Computed properties of LaPd2GaGe (P4/nmm)

The starting structure is a guess, made by putting other elements into another crystal's structure, and relaxing or resizing it with learned potentials.

Our DFT code relaxed the cell in r2SCAN, with our DFT code's soft PAW datasets, plane waves to 500 eV, Gaussian smearing of 0.1 eV. That geometry also served for the hybrid HSE06 (our DFT code). A copy was also relaxed with PBEsol (our DFT code) and the machine-learned potential PET-OMat-S.

Computing times, on virtual CPUs of a shared AMD EPYC server
Method | k-points | One run
r2SCAN (our DFT code) | 8×8×3 | 43 s on 1 CPU
r2SCAN (VASP) | 8×8×3 | not given
PBEsol (our DFT code) | 8×8×3 | 28 s on 1 CPU
rMS-RPBEl (VASP) | 8×8×3 | not given
r2SCAN+rVV10 (our DFT code) | 8×8×3 | 30 s on 1 CPU
HSE06 (our DFT code) | 8×8×3 | 99 s on 8 CPUs
PET-OMat-S | n/a | under 1 s on 1 CPU
PBEsol+DMFT (w2dynamics) | 8×8×4 | not given
One run is the wall time to compute the 10-atom cell from scratch, at fixed geometry with those k-points, plus any analysis of its bands, orbitals and charges, which differs between methods. DMFT's k-points and times are for primitive cells, which can have fewer atoms, and one run covers its bands and all the iterations of its loop.

HSE06 tends to make a metal's bands too wide and its moments too large, so a GGA is often nearer to measurement. The density of states is a broadened average over interpolated bands, and can be 20% or more from the value at the Fermi level itself.

The crystal is tetragonal (P4/nmm). Its primitive cell in fractional coordinates:
a, b, c = 4.345, 4.345, 10.319 Å; α, β, γ = 90°, 90°, 90°
Ga 0 0 0.5
Ga 0.5 0.5 0.5
Ge 0.5 0 0.8709
Ge 0 0.5 0.1291
Pd 0 0 0
Pd 0.5 0.5 0
Pd 0.5 0 0.6299
Pd 0 0.5 0.3701
La 0.5 0 0.2495
La 0 0.5 0.7505

At 0 K, PBEsol finds no imaginary vibration at the zone centre.

Formation energy (eV/atom): r2SCAN gives −0.901, PBEsol gives −0.882, PET-OMat-S gives −0.849
Volume per atom (Å³): r2SCAN gives 19.48, PBEsol gives 18.97, PET-OMat-S gives 19.84
Bulk modulus (GPa): PBEsol gives 118, PET-OMat-S gives 101
Density of states at E_F (states/eV per atom): r2SCAN gives 0.61, HSE06 gives 0.52, PBEsol gives 0.64
Shear modulus (GPa): PBEsol gives 29, PET-OMat-S gives 22
Debye temperature from elasticity (K): PBEsol gives 230, PET-OMat-S gives 203
Highest phonon at Γ (cm⁻¹): PBEsol gives 229, PET-OMat-S gives 210

It has no band gap in r2SCAN. It has none in HSE06 either. Dynamical mean-field theory (PBEsol+DMFT in w2dynamics; U = 5.1 eV and J = 0.7 eV on Pd d; no 4f states) describes the paramagnet at 600 K. Such results depend on U and J. The paramagnet is a Fermi liquid. It has a mass enhancement of 1.0 and no large unscreened d moment.